Relaxed crystal structures

Nd3PbN (Pm-3m), relaxed in r2SCAN+rVV10:
{"group": "Pm-3m", "cell": {"a": 5.006}, "sites": [["Nd", "3c", 0, 0.5, 0.5], ["Pb", "1a", 0, 0, 0], ["N", "1b", 0.5, 0.5, 0.5]]}

NdN (Fm-3m), relaxed in r2SCAN+rVV10:
{"group": "Fm-3m", "cell": {"a": 5.149}, "sites": [["Nd", "4a", 0, 0, 0], ["N", "4b", 0.5, 0.5, 0.5]]}

Nd3AlN (Pm-3m), relaxed in r2SCAN+rVV10:
{"group": "Pm-3m", "cell": {"a": 4.978}, "sites": [["Nd", "3c", 0, 0.5, 0.5], ["Al", "1a", 0, 0, 0], ["N", "1b", 0.5, 0.5, 0.5]]}

Nd4N3S (Pm-3m), relaxed in r2SCAN+rVV10:
{"group": "Pm-3m", "cell": {"a": 5.314}, "sites": [["Nd", "1a", 0, 0, 0], ["Nd", "3c", 0, 0.5, 0.5], ["S", "1b", 0.5, 0.5, 0.5], ["N", "3d", 0.5, 0, 0]]}

Nd4CN3 (Pm-3m), relaxed in r2SCAN+rVV10:
{"group": "Pm-3m", "cell": {"a": 5.186}, "sites": [["Nd", "1a", 0, 0, 0], ["Nd", "3c", 0, 0.5, 0.5], ["C", "1b", 0.5, 0.5, 0.5], ["N", "3d", 0.5, 0, 0]]}

Nd2TcN3 (Immm), relaxed in r2SCAN+rVV10:
{"group": "Immm", "cell": {"a": 3.854, "b": 3.509, "c": 12.96}, "sites": [["Tc", "2a", 0, 0, 0], ["N", "2b", 0.5, 0, 0], ["N", "4i", 0, 0, 0.1611], ["Nd", "4i", 0, 0, 0.3501]]}

Nd3ThN4 (Pm-3m), relaxed in r2SCAN+rVV10:
{"group": "Pm-3m", "cell": {"a": 5.141}, "sites": [["Th", "1a", 0, 0, 0], ["Nd", "3c", 0, 0.5, 0.5], ["N", "1b", 0.5, 0.5, 0.5], ["N", "3d", 0.5, 0, 0]]}

Nd3PaN4 (Pm-3m), relaxed in r2SCAN+rVV10:
{"group": "Pm-3m", "cell": {"a": 5.069}, "sites": [["Pa", "1a", 0, 0, 0], ["Nd", "3c", 0, 0.5, 0.5], ["N", "1b", 0.5, 0.5, 0.5], ["N", "3d", 0.5, 0, 0]]}

Nd2ThN3 (Immm), relaxed in r2SCAN+rVV10:
{"group": "Immm", "cell": {"a": 3.649, "b": 10.92, "c": 5.137}, "sites": [["Th", "2a", 0, 0, 0], ["Nd", "4g", 0, 0.3325, 0], ["N", "2c", 0.5, 0.5, 0], ["N", "4h", 0, 0.3424, 0.5]]}

Nd2ThN3 (I4/mmm), relaxed in PBEsol:
{"group": "I4/mmm", "cell": {"a": 3.619, "c": 15.305}, "sites": [["Th", "2a", 0, 0, 0], ["Nd", "4e", 0, 0, 0.3307], ["N", "2b", 0, 0, 0.5], ["N", "4e", 0, 0, 0.1617]]}

Nd3InN (Pm-3m), relaxed in r2SCAN+rVV10:
{"group": "Pm-3m", "cell": {"a": 5.011}, "sites": [["Nd", "3c", 0, 0.5, 0.5], ["In", "1a", 0, 0, 0], ["N", "1b", 0.5, 0.5, 0.5]]}
